Relaxed surfaces of SiScLaSrO6 (F-43m)

Miller indices refer to the conventional cell with roughly a = 7.7 Å. A slab's termination, or an adsorbate's site, needn't be the most stable one. Unless it was free, the lattice is the bulk crystal's, which may come from another functional.

A (311) slab (5 La, 30 O, 5 Sc, 5 Si and 5 Sr atoms), relaxed in r2SCAN with the first 16 atoms held:
50
Lattice="5.4495 0 0 -2.7248 9.037 0 0 0 27.2584" pbc="T T F"
Sc 2.725 7.394 11.846
O 0 4.165 12.307
Sr 2.725 4.108 12.427
O -1.268 8.711 12.467
O 1.268 8.711 12.467
Si 2.725 0.822 13.008
O 1.457 1.969 13.549
O 3.993 1.969 13.549
La 0 6.572 13.589
O 2.725 6.516 13.71
Sc 0 3.286 14.17
O 2.725 0.057 14.63
Sr 0 0 14.751
O 1.457 4.604 14.791
O 3.993 4.604 14.791
Si 2.725 5.751 15.332
O 2.708 7.891 7.601
Si -0.022 0.092 8.611
O 4.127 1.046 8.829
O 1.291 1.018 8.895
La 2.536 5.917 8.977
O 0.205 5.833 9.055
Sc 2.732 2.398 9.513
O 4.15 3.806 10.033
O 2.658 8.242 10.036
O 1.295 3.739 10.105
Sr -0.028 8.183 10.135
Si 0 4.944 10.555
O -1.272 6.092 11.135
O 2.742 1.601 11.337
La 0.005 1.781 11.333
O 1.295 6.054 11.251
O -1.456 6.874 15.857
O 1.45 6.866 15.864
La 2.732 2.409 15.96
O -0.019 2.519 16.088
Sc 0 8.189 16.52
O 1.309 0.6 17.012
O 4.147 0.574 17.031
Sr 0 4.921 17.025
O 2.732 4.93 16.978
Si 0 1.633 17.75
O 1.28 2.773 18.299
O 4.155 2.756 18.31
La 2.753 7.43 18.3
O -0.063 7.458 18.381
Sc 2.719 4.06 18.778
O 0.014 0.609 19.18
Sr 2.722 0.727 19.241
O 2.694 5.72 19.688

A (110) slab (4 La, 24 O, 4 Sc, 4 Si and 4 Sr atoms), relaxed in r2SCAN with the first 16 atoms held:
40
Lattice="5.4495 0 0 0 7.7068 0 0 0 26.7274" pbc="T T F"
Si 0 0 12.001
O 0 1.793 12.001
La 2.725 1.927 12.001
Sc 0 3.853 12.001
Sr 2.725 5.78 12.001
O 0 5.913 12.001
O 1.268 0 13.27
O 4.181 0 13.27
O 1.457 3.853 13.458
O 3.993 3.853 13.458
Sc 2.725 0 14.726
Sr 0 1.927 14.726
O 2.725 2.06 14.726
Si 2.725 3.853 14.726
O 2.725 5.647 14.726
La 0 5.78 14.726
O 1.227 7.592 7.955
O 4.222 7.592 7.955
O 2.725 2.322 8.85
O 2.725 5.224 8.79
La 0 6.089 8.844
Sc 2.725 0.167 9.046
Sr 0 1.741 9.061
Si 2.725 3.803 9.519
O 1.436 3.753 10.53
O 4.013 3.753 10.53
O 1.306 0.052 10.731
O 4.144 0.052 10.731
O 1.419 3.905 15.996
O 4.03 3.905 15.996
O 1.288 7.606 16.197
O 4.161 7.606 16.197
Si 0 7.657 17.209
Sc 0 4.02 17.681
Sr 2.725 5.594 17.666
O 0 1.371 17.937
La 2.725 2.235 17.884
O 0 6.175 17.878
O 1.498 3.739 18.772
O 3.952 3.739 18.772

A (311) slab (5 La, 30 O, 5 Sc, 5 Si and 5 Sr atoms), relaxed in r2SCAN with the first 20 atoms held:
50
Lattice="5.4495 0 0 -2.7248 9.037 0 0 0 26.798" pbc="T T F"
Si 0 0 11.306
O 1.268 1.147 11.846
O 4.181 1.147 11.846
La 2.725 5.751 11.886
O 0 5.694 12.007
Sc 2.725 2.465 12.467
O 2.725 8.272 12.928
Sr 0 8.215 13.048
O 1.268 3.782 13.088
O 4.181 3.782 13.088
Si 0 4.929 13.629
La 0 1.643 14.21
O -1.268 6.076 14.17
O 1.268 6.076 14.17
O 2.725 1.586 14.331
Sc 2.725 7.394 14.791
O 0 4.165 15.251
Sr 2.725 4.108 15.372
O -1.268 8.711 15.412
O 1.268 8.711 15.412
Sc 0 2.175 7.827
O 1.544 3.103 8.357
O 3.905 3.103 8.357
O 0 7.91 8.396
Sr 2.725 7.44 8.48
Si 2.725 4.113 9.134
O 0 0.869 9.292
O -1.53 5.34 9.401
O 1.53 5.34 9.401
La 2.725 0.762 9.646
Sc 0 6.575 9.97
O 2.725 3.392 10.631
O -1.484 7.97 10.663
O 1.484 7.97 10.663
Sr 0 3.373 10.867
Si 2.725 0.814 15.965
O 1.462 2.011 16.408
O 3.987 2.011 16.408
O 2.725 6.357 16.511
La 0 6.69 16.96
Sc 0 3.267 17.247
O 2.725 0.188 17.616
O 1.545 4.468 17.894
O 3.904 4.468 17.894
Sr 2.725 8.921 17.864
Si 2.725 5.76 18.102
La 2.725 2.348 18.604
O -1.528 6.78 18.701
O 1.528 6.78 18.701
O 0 2.082 18.854

A (100) slab (3 La, 18 O, 3 Sc, 3 Si and 3 Sr atoms), relaxed in r2SCAN with the first 10 atoms held:
30
Lattice="5.4495 0 0 0 5.4495 0 0 0 25.4067" pbc="T T F"
Sc 0 0 11.673
O 1.457 1.457 11.673
O 3.993 1.457 11.673
Si 2.725 2.725 11.673
O 1.457 3.993 11.673
O 3.993 3.993 11.673
O 2.725 2.725 13.467
La 2.725 0 13.6
Sr 0 2.725 13.6
O 0 0 13.733
Sc 2.725 2.725 7.752
O 1.227 1.259 7.857
O 4.223 1.259 7.857
O 1.227 4.19 7.857
O 4.223 4.19 7.857
Si 0 0 8.008
La 0 2.725 9.506
Sr 2.725 0 9.592
O 0 0 9.704
O 2.725 2.725 9.824
Si 0 0 15.541
Sc 2.725 2.725 15.501
O 1.258 1.275 15.594
O 4.192 1.275 15.594
O 1.258 4.174 15.594
O 4.192 4.174 15.594
La 0 2.725 17.237
O 0 0 17.426
Sr 2.725 0 17.368
O 2.725 2.725 17.638

A (210) slab (6 La, 36 O, 6 Sc, 6 Si and 6 Sr atoms), relaxed in r2SCAN with the first 30 atoms held:
60
Lattice="7.7068 0 0 -3.8534 8.6164 0 0 0 27.0201" pbc="T T F"
La -1.927 4.308 11.326
Sr 1.927 4.308 11.326
O 0 8.497 11.267
O 0 0.119 11.386
O 0 6.091 12.069
Si 0 1.723 12.188
O 1.793 1.723 12.188
Sc 3.853 1.723 12.188
O 5.913 1.723 12.188
O 3.853 5.972 12.307
O 0 3.327 12.99
Sr -1.927 7.755 13.049
La 1.927 7.755 13.049
O 3.853 3.566 13.109
O 0 0.921 13.792
O -2.06 5.17 13.911
Sc 0 5.17 13.911
O 2.06 5.17 13.911
Si 3.853 5.17 13.911
O 3.853 0.802 14.03
O 3.853 6.774 14.713
La 1.927 2.585 14.773
Sr 5.78 2.585 14.773
O 0 7.012 14.832
O 3.853 4.368 15.515
Sc 0 0 15.634
O 2.06 0 15.634
Si 3.853 0 15.634
O 5.647 0 15.634
O 0 4.249 15.754
O 0.116 1.898 7.948
O 2.544 3.133 8.319
O 5.457 3.358 8.452
Sc -0.208 3.605 8.554
O 3.949 8.025 8.738
Si 3.928 3.521 9.003
La 1.609 0.921 9.289
Sr 5.935 0.839 9.454
O -0.014 5.321 9.695
O 3.89 4.95 9.773
O 4.006 2.53 10.343
Sc 3.857 6.912 10.256
O -1.707 6.971 10.401
O 1.711 7.011 10.429
O -0.045 2.636 10.544
Si -0.005 6.819 10.586
O 3.833 1.69 16.414
O 0.158 1.847 16.545
La -2.144 5.999 16.486
Sr 2.019 6.087 16.539
Si 0.05 3.358 17.131
O 0.028 7.854 17.313
O 3.73 8.019 17.576
Sc 3.753 3.46 17.743
O -1.421 3.434 17.788
O 1.534 3.621 17.76
O 4.119 5.315 17.995
Sr 2.021 0.717 18.12
La 5.597 0.786 18.063
O 3.952 1.959 19.059
